Relaxed surfaces of Ti2Si3Ge (Amm2)

Miller indices refer to the conventional cell with roughly a = 3.6 Å, b = 3.6 Å, c = 13.7 Å. A slab's termination, or an adsorbate's site, needn't be the most stable one. Unless it was free, the lattice is the bulk crystal's, which may come from another functional.

A (113) slab (4 Ge, 12 Si and 8 Ti atoms), relaxed in r2SCAN with the first 12 atoms held:
24
Lattice="5.0607 0 0 -1.3043 7.8477 0 0 0 21.7008" pbc="T T F"
Si 1.252 1.291 9.565
Ti 3.756 6.616 9.616
Si -0.026 4.233 9.745
Ge 2.504 4.228 9.742
Ti 3.782 1.843 9.87
Si 1.226 7.168 9.922
Si 3.809 0.067 11.779
Ti 1.252 5.392 11.831
Ge 0 3.004 11.957
Si 2.53 3.009 11.959
Ti 1.278 0.62 12.085
Si 3.782 5.945 12.136
Si 3.723 2.521 7.243
Ge -0.059 5.425 7.358
Si 0.007 0.619 7.539
Si 2.458 5.49 7.462
Ti 2.556 0.053 7.564
Ti 1.21 3.034 7.751
Ti 3.803 4.201 13.95
Ti 2.479 7.184 14.137
Si -0.033 1.781 14.233
Si -0.042 6.617 14.16
Ge 2.518 1.784 14.351
Si 1.296 4.71 14.459

A (113) slab (4 Ge, 12 Si and 8 Ti atoms), relaxed in r2SCAN with the first 12 atoms held:
24
Lattice="5.0607 0 0 -1.3043 7.8477 0 0 0 21.7008" pbc="T T F"
Si 3.723 2.521 5.993
Ge -0.059 5.425 6.108
Si 2.458 5.49 6.212
Ti 2.556 0.053 6.314
Si 0.007 0.619 6.289
Ti 1.21 3.034 6.501
Si 1.252 1.291 8.315
Ti 3.756 6.616 8.366
Si -0.026 4.233 8.495
Ge 2.504 4.228 8.492
Ti 3.782 1.843 8.62
Si 1.226 7.168 8.672
Si 3.791 0.143 10.532
Ti 1.216 5.423 10.622
Ti 1.265 0.59 10.819
Ge -0.027 2.988 10.752
Si 2.497 2.974 10.834
Si 3.781 6.022 10.884
Ti 3.791 4.235 12.709
Si -0.059 6.656 12.926
Ti 2.461 7.196 12.883
Si -0.052 1.768 13.026
Ge 2.486 1.77 13.17
Si 1.274 4.748 13.237

A (113) slab with H added as an adsorbate (8 Ge, 1 H, 24 Si and 16 Ti atoms), relaxed in r2SCAN with the first 24 atoms held:
49
Lattice="3.7564 7.8477 0 -6.365 7.8477 0 0 0 21.7008" pbc="T T F"
Si -3.765 4.71 5.992
Si 1.296 4.71 5.992
Ge -3.847 9.632 6.1
Ge 1.213 9.632 6.1
Si -0.033 1.781 6.218
Si -1.337 9.628 6.218
Si -5.102 6.617 6.291
Si -0.042 6.617 6.291
Ti -2.582 7.184 6.314
Ti 2.479 7.184 6.314
Ti -1.258 4.201 6.501
Ti -2.562 12.048 6.501
Si -1.278 5.945 8.315
Si -2.583 13.792 8.315
Ti -5.087 8.467 8.366
Ti -0.026 8.467 8.366
Ge 0 3.004 8.494
Si -3.835 10.857 8.491
Ge -1.304 10.852 8.494
Si 1.226 10.857 8.491
Ti -3.809 5.392 8.62
Ti 1.252 5.392 8.62
Si -2.556 7.915 8.672
Si 2.504 7.915 8.672
Si -3.831 7.095 10.53
Si 1.235 7.106 10.539
Ti -1.245 1.823 10.614
Ti -2.541 9.656 10.626
Ge -3.83 12.056 10.712
Ge -2.531 4.237 10.77
Si -0.003 4.285 10.79
Ti -1.293 6.647 10.803
Si -1.312 12.132 10.806
Si -5.101 9.082 10.873
Si -0.043 9.07 10.89
Ti -2.608 14.491 10.852
Ti 1.253 3.036 12.714
Ti -0.069 10.852 12.698
Si 0.048 0.644 12.892
Ti -3.78 7.89 12.883
Ti 1.317 7.859 12.928
Si -1.261 8.416 12.918
Si -2.573 5.522 13.018
Si 2.492 5.469 13.033
Ge -0.069 5.443 13.106
Ge -1.336 13.26 13.149
Si -1.311 2.52 13.229
Si -2.6 10.306 13.258
H 2.317 6.65 14.118

A (113) slab with H added as an adsorbate (8 Ge, 1 H, 24 Si and 16 Ti atoms), relaxed in r2SCAN with the first 24 atoms held:
49
Lattice="3.7564 7.8477 0 -6.365 7.8477 0 0 0 21.7008" pbc="T T F"
Si -1.338 2.521 5.993
Si -2.642 10.368 5.993
Ge -0.059 5.425 6.108
Ge -1.363 13.273 6.108
Si -2.602 5.49 6.212
Si 2.458 5.49 6.212
Si 0.007 0.619 6.289
Ti -3.809 7.901 6.314
Ti 1.251 7.901 6.314
Si -1.297 8.467 6.289
Ti 1.21 3.034 6.501
Ti -0.095 10.882 6.501
Si -5.113 9.138 8.315
Si -0.052 9.138 8.315
Ti -1.304 6.616 8.366
Ti -2.609 14.464 8.366
Ge -2.556 4.228 8.492
Si -0.026 4.233 8.495
Ge -3.861 12.075 8.492
Si -1.33 12.08 8.495
Ti -1.278 1.843 8.62
Ti -2.583 9.691 8.62
Si -3.835 7.168 8.672
Si 1.226 7.168 8.672
Si -2.581 7.981 10.537
Si 2.48 7.979 10.54
Ti -3.839 5.419 10.617
Ti 1.225 5.422 10.627
Ge -0.023 3.014 10.701
Ge -1.331 10.83 10.743
Ti -5.117 8.447 10.843
Ti -0.043 8.444 10.813
Si -3.869 10.819 10.839
Si 1.204 10.823 10.823
Si -1.274 6.017 10.889
Si -2.58 13.867 10.88
Ti -1.234 4.223 12.714
Ti -2.563 12.078 12.703
Si -5.09 6.607 12.902
Si -0.041 6.664 12.918
Ti -2.581 7.203 12.901
Ti 2.515 7.251 12.932
Si -0.028 1.794 13.045
Si -1.349 9.62 13.022
Ge -3.875 9.626 13.148
Ge 1.171 9.622 13.105
Si -3.75 4.723 13.228
Si 1.316 4.792 13.258
H -0.17 0.568 14.098

A (113) slab with H added as an adsorbate (8 Ge, 1 H, 24 Si and 16 Ti atoms), relaxed in r2SCAN with the first 24 atoms held:
49
Lattice="3.7564 7.8477 0 -6.365 7.8477 0 0 0 21.7008" pbc="T T F"
Si -3.765 4.71 5.992
Si 1.296 4.71 5.992
Ge -3.847 9.632 6.1
Ge 1.213 9.632 6.1
Si -0.033 1.781 6.218
Si -1.337 9.628 6.218
Si -5.102 6.617 6.291
Si -0.042 6.617 6.291
Ti -2.582 7.184 6.314
Ti 2.479 7.184 6.314
Ti -1.258 4.201 6.501
Ti -2.562 12.048 6.501
Si -1.278 5.945 8.315
Si -2.583 13.792 8.315
Ti -5.087 8.467 8.366
Ti -0.026 8.467 8.366
Ge 0 3.004 8.494
Si -3.835 10.857 8.491
Ge -1.304 10.852 8.494
Si 1.226 10.857 8.491
Ti -3.809 5.392 8.62
Ti 1.252 5.392 8.62
Si -2.556 7.915 8.672
Si 2.504 7.915 8.672
Si -3.815 7.092 10.534
Si 1.242 7.096 10.534
Ti -1.236 1.814 10.632
Ti -2.552 9.662 10.61
Ge -2.526 4.238 10.776
Si -0.005 4.272 10.79
Ti -1.28 6.642 10.813
Ge -3.843 12.089 10.758
Si -1.304 12.131 10.8
Ti -2.593 14.485 10.805
Si -5.111 9.048 10.888
Si -0.048 9.064 10.907
Ti 1.262 2.987 12.714
Ti -0.036 10.873 12.717
Si 0.023 0.535 12.924
Ti -3.799 7.89 12.884
Ti 1.269 7.87 12.895
Si -1.281 8.434 12.936
Si -2.564 5.508 13.022
Si 2.519 5.518 13.042
Ge -0.021 5.407 13.144
Si -2.566 10.477 13.116
Ge -1.332 13.339 13.179
Si -1.296 2.437 13.26
H -3.859 9.649 13.838

A (113) slab with H added as an adsorbate (8 Ge, 1 H, 24 Si and 16 Ti atoms), relaxed in r2SCAN with the first 24 atoms held:
49
Lattice="3.7564 7.8477 0 -6.365 7.8477 0 0 0 21.7008" pbc="T T F"
Si -1.338 2.521 5.993
Si -2.642 10.368 5.993
Ge -0.059 5.425 6.108
Ge -1.363 13.273 6.108
Si -2.602 5.49 6.212
Si 2.458 5.49 6.212
Si 0.007 0.619 6.289
Ti -3.809 7.901 6.314
Ti 1.251 7.901 6.314
Si -1.297 8.467 6.289
Ti 1.21 3.034 6.501
Ti -0.095 10.882 6.501
Si -5.113 9.138 8.315
Si -0.052 9.138 8.315
Ti -1.304 6.616 8.366
Ti -2.609 14.464 8.366
Ge -2.556 4.228 8.492
Si -0.026 4.233 8.495
Ge -3.861 12.075 8.492
Si -1.33 12.08 8.495
Ti -1.278 1.843 8.62
Ti -2.583 9.691 8.62
Si -3.835 7.168 8.672
Si 1.226 7.168 8.672
Si -2.579 7.966 10.527
Si 2.473 7.99 10.54
Ti -3.855 5.415 10.621
Ti 1.218 5.426 10.621
Ge -0.015 2.984 10.746
Ge -1.331 10.866 10.709
Ti -5.095 8.44 10.817
Si -3.851 10.811 10.829
Si 1.198 10.832 10.801
Si -1.278 6.012 10.871
Ti -0.061 8.462 10.91
Si -2.589 13.876 10.89
Ti -1.268 4.231 12.703
Ti -2.566 12.078 12.694
Si -5.119 6.646 12.936
Si -0.056 6.608 12.917
Ti -2.603 7.159 12.872
Ti 2.474 7.211 12.904
Si 0.002 1.77 13.04
Ge -3.849 9.586 13.11
Ge 1.255 9.662 13.072
Si -3.793 4.722 13.233
Si 1.292 4.727 13.235
Si -1.344 9.635 13.171
H -1.133 9.222 14.611
